Relaxed structures: Pnma K2SO4(010) on F-43m NbFeSb(110)

1 cell of K2SO4(010) on 3 of NbFeSb(110), with [100] along [1-1-2]; the film is strained by +3.2% and −1.8% in the plane and −0.3% along its normal. The learned potential PET-MAD placed the film on the substrate, for up to three pairs of terminations. DFT then relaxed up to 6 Å on each side of the interface, with the rest of the substrate held and the rest of the film rigid, and the same atoms of each slab alone.

The interface (33 Fe, 28 K, 33 Nb, 56 O, 14 S and 33 Sb atoms), relaxed in r2SCAN+rVV10:
197
Lattice="4.1792 5.9102 0 -8.3583 5.9102 0 0 0 56" pbc="T T F"
Sb -4.182 3.039 6.802
Sb -0.003 3.039 6.802
Sb -4.182 8.949 6.802
Nb -0.002 0.054 7.094
Nb -4.181 5.965 7.094
Nb -0.002 5.965 7.094
Fe -2.087 1.48 7.155
Fe -6.266 7.39 7.155
Fe -2.087 7.39 7.155
Nb -2.089 2.962 8.996
Nb 2.09 2.962 8.996
Nb -2.089 8.872 8.996
Fe -4.179 4.489 9.062
Fe 0 4.489 9.062
Sb -6.269 5.913 9.132
Sb -2.09 5.913 9.132
Sb 2.09 5.913 9.132
Fe -4.179 10.399 9.062
Sb -4.18 2.97 11.133
Sb -0.001 2.97 11.133
Sb -4.18 8.88 11.133
Nb 0.001 0.015 11.191
Fe -2.09 1.488 11.2
Nb -4.178 5.925 11.191
Nb 0.001 5.925 11.191
Fe -6.269 7.399 11.2
Fe -2.09 7.399 11.2
Nb -2.09 2.955 13.255
Nb 2.09 2.955 13.255
Fe -4.179 4.433 13.255
Fe 0 4.433 13.255
Sb -6.269 5.91 13.255
Sb -2.09 5.91 13.255
Sb 2.09 5.91 13.255
Nb -2.09 8.865 13.255
Fe -4.179 10.343 13.255
Nb 0 0 15.345
Fe -2.09 1.478 15.345
Sb -4.179 2.955 15.345
Sb 0 2.955 15.345
Nb -4.179 5.91 15.345
Nb 0 5.91 15.345
Fe -6.269 7.388 15.345
Fe -2.09 7.388 15.345
Sb -4.179 8.865 15.345
Nb -2.09 2.955 17.434
Nb 2.09 2.955 17.434
Fe -4.179 4.433 17.434
Fe 0 4.433 17.434
Sb -6.269 5.91 17.434
Sb -2.09 5.91 17.434
Sb 2.09 5.91 17.434
Nb -2.09 8.865 17.434
Fe -4.179 10.343 17.434
Nb 0 0 19.524
Fe -2.09 1.478 19.524
Sb -4.179 2.955 19.524
Sb 0 2.955 19.524
Nb -4.179 5.91 19.524
Nb 0 5.91 19.524
Fe -6.269 7.388 19.524
Fe -2.09 7.388 19.524
Sb -4.179 8.865 19.524
Nb -2.09 2.955 21.613
Nb 2.09 2.955 21.613
Fe -4.179 4.433 21.613
Fe 0 4.433 21.613
Sb -6.269 5.91 21.613
Sb -2.09 5.91 21.613
Sb 2.09 5.91 21.613
Nb -2.09 8.865 21.613
Fe -4.179 10.343 21.613
Nb -0.002 0.011 23.677
Sb 0.003 2.963 23.71
Nb -4.157 5.913 23.694
Nb -0.019 5.911 23.7
Fe -6.271 7.386 23.683
Fe -2.093 7.381 23.724
Fe 2.085 7.385 23.685
Sb -4.181 8.87 23.717
Sb -0.01 8.869 23.716
Sb -6.241 5.861 25.716
Sb 2.058 5.86 25.719
Nb -2.084 2.937 25.799
Fe -4.176 4.45 25.795
Fe -0.017 4.444 25.83
Sb -2.088 5.894 25.826
Nb -6.279 8.81 25.834
Fe -4.18 10.378 25.81
Nb -2.104 8.828 25.857
Nb -0.008 0.031 27.696
Fe 2.063 7.322 27.719
Fe -6.262 7.398 27.672
Sb -4.145 2.999 27.89
Nb 0.057 5.939 27.888
Nb -4.222 6.027 27.861
Fe -2.103 7.328 27.915
Sb -0.051 2.972 27.983
Sb -4.216 8.994 28.011
O -4.76 5.63 29.914
O -1.927 7.178 30.075
O 0.104 5.875 30.229
K -2.515 4.322 30.766
K 1.619 3.346 30.914
O -6.8 6.51 30.915
S -0.74 6.92 30.926
K 2.728 6.807 30.998
K -2.824 9.512 30.999
S -5.348 6.299 31.125
O 0.053 8.132 31.185
O -4.663 7.559 31.414
O -5.157 5.336 32.242
O -1.207 6.367 32.215
O -0.581 2.963 32.538
O 3.273 4.696 32.609
O -2.195 1.622 33.748
S -1.409 2.873 33.775
K -7.24 6.525 33.827
K -3.423 6.636 33.824
K -0.594 8.998 33.783
O -3.404 9.331 33.8
S -4.814 9.805 33.838
O -2.305 4.052 33.851
K 0.568 5.32 33.916
O -5.765 8.684 33.932
O -0.509 2.88 34.961
O -4.984 10.677 35.03
O -5.108 5.237 35.448
O -1.313 6.98 35.446
O 0.417 5.79 36.649
K 1.641 3.244 36.654
K -2.366 4.502 36.651
S -5.382 6.062 36.652
O -6.812 6.474 36.653
K 2.909 6.801 36.653
S -0.45 7.005 36.651
O -4.521 7.258 36.658
O 0.356 8.238 36.654
K -2.944 9.343 36.653
O -5.108 5.226 37.847
O -1.311 6.977 37.858
O -0.495 2.931 38.277
O 3.302 4.678 38.284
O -2.166 1.674 39.484
S -1.356 2.905 39.484
O -2.222 4.12 39.484
K 0.56 5.407 39.483
K -7.217 6.475 39.481
K -3.446 6.666 39.479
O -5.642 8.562 39.485
K -0.535 9.015 39.481
O -3.352 9.347 39.481
S -4.782 9.758 39.484
O -0.494 2.931 40.689
O 3.304 4.68 40.683
O -5.108 5.237 41.108
O -1.313 6.98 41.106
K 1.641 3.244 42.314
K -2.366 4.502 42.311
O 0.417 5.79 42.309
S -5.382 6.062 42.312
O -6.812 6.474 42.313
K 2.909 6.801 42.313
S -0.45 7.005 42.311
O -4.521 7.258 42.318
O 0.356 8.238 42.313
K -2.944 9.343 42.312
O -5.108 5.226 43.507
O -1.311 6.977 43.518
O -0.507 2.955 43.98
O -5.016 10.569 43.979
K 0.508 5.414 45.126
K -7.2 6.429 45.121
O -2.177 1.666 45.17
S -1.386 2.912 45.179
O -2.27 4.106 45.167
K -3.444 6.628 45.163
O -5.666 8.563 45.172
K -0.565 9.019 45.162
O -3.337 9.294 45.159
S -4.759 9.726 45.177
O -0.539 2.958 46.402
O -4.994 10.539 46.401
O -5.216 5.326 46.762
O -1.2 6.914 46.766
K 1.634 3.232 47.832
K 2.9 6.77 47.83
O 0.501 5.654 47.945
O -6.976 6.51 47.934
S -5.542 6.098 48.007
S -0.362 6.871 48.011
O 0.496 8.082 48.046
O -4.683 7.309 48.051
K -2.724 4.677 48.168
K -2.645 9.047 48.174
O -5.312 5.227 49.165
O -1.259 6.806 49.17

The strained slab of Pnma K2SO4(010) alone (28 K, 56 O and 14 S atoms), relaxed in r2SCAN+rVV10:
98
Lattice="4.1792 5.9102 0 -8.3583 5.9102 0 0 0 33.6" pbc="T T F"
O -5.367 5.239 7.124
O -1.307 6.797 7.125
K -2.788 4.663 8.114
K -2.705 9.043 8.127
S -5.601 6.098 8.289
S -0.417 6.864 8.289
O -4.735 7.304 8.263
O 0.431 8.083 8.261
O 0.458 5.656 8.357
O -7.032 6.519 8.357
K 1.585 3.236 8.463
K 2.848 6.774 8.463
O -5.285 5.312 9.528
O -1.261 6.901 9.53
O -0.59 2.958 9.889
O -5.044 10.541 9.891
O -2.223 1.657 11.118
S -1.437 2.907 11.111
O -2.327 4.096 11.123
K -3.491 6.62 11.104
O -5.728 8.568 11.118
K -0.622 9.022 11.111
O -3.393 9.282 11.127
S -4.811 9.726 11.114
K 0.457 5.41 11.16
K -7.257 6.432 11.161
O -0.56 2.953 12.311
O -5.062 10.567 12.314
O -5.159 5.232 12.767
O -1.364 6.975 12.765
K 1.59 3.24 13.973
K -2.417 4.497 13.97
O 0.366 5.785 13.968
S -5.432 6.058 13.971
O -6.863 6.469 13.972
K 2.858 6.797 13.972
S -0.501 7 13.97
O -4.572 7.253 13.977
O 0.306 8.233 13.972
K -2.994 9.338 13.972
O -5.159 5.221 15.166
O -1.362 6.972 15.177
O -0.545 2.926 15.596
O 3.251 4.673 15.603
O -2.217 1.669 16.803
S -1.407 2.901 16.803
O -2.273 4.115 16.803
K 0.51 5.402 16.802
K -7.268 6.47 16.8
K -3.497 6.661 16.798
O -5.693 8.557 16.804
K -0.585 9.01 16.8
O -3.402 9.342 16.8
S -4.833 9.753 16.803
O -0.544 2.926 18.008
O 3.253 4.675 18.002
O -5.159 5.232 18.427
O -1.364 6.975 18.425
K 1.59 3.24 19.633
K -2.417 4.497 19.63
O 0.366 5.785 19.628
S -5.432 6.058 19.631
O -6.863 6.469 19.632
K 2.858 6.797 19.632
S -0.501 7 19.63
O -4.572 7.253 19.637
O 0.306 8.233 19.632
K -2.994 9.338 19.631
O -5.159 5.221 20.826
O -1.362 6.972 20.837
O -0.558 2.95 21.299
O 3.292 4.654 21.298
K 0.457 5.409 22.445
K -7.25 6.425 22.44
O -2.227 1.661 22.489
S -1.436 2.907 22.498
O -2.321 4.101 22.486
K -3.495 6.624 22.482
O -5.717 8.558 22.491
K -0.616 9.014 22.481
O -3.388 9.289 22.478
S -4.809 9.722 22.496
O -0.59 2.954 23.721
O -5.045 10.534 23.72
O -5.266 5.322 24.081
O -1.251 6.909 24.085
K 2.849 6.765 25.148
K 1.583 3.228 25.151
O 0.45 5.649 25.264
S -5.592 6.093 25.326
O -7.026 6.505 25.253
S -0.413 6.866 25.33
O -4.734 7.304 25.37
O 0.445 8.077 25.365
K -2.775 4.672 25.487
K -2.695 9.042 25.493
O -5.363 5.222 26.484
O -1.31 6.802 26.489
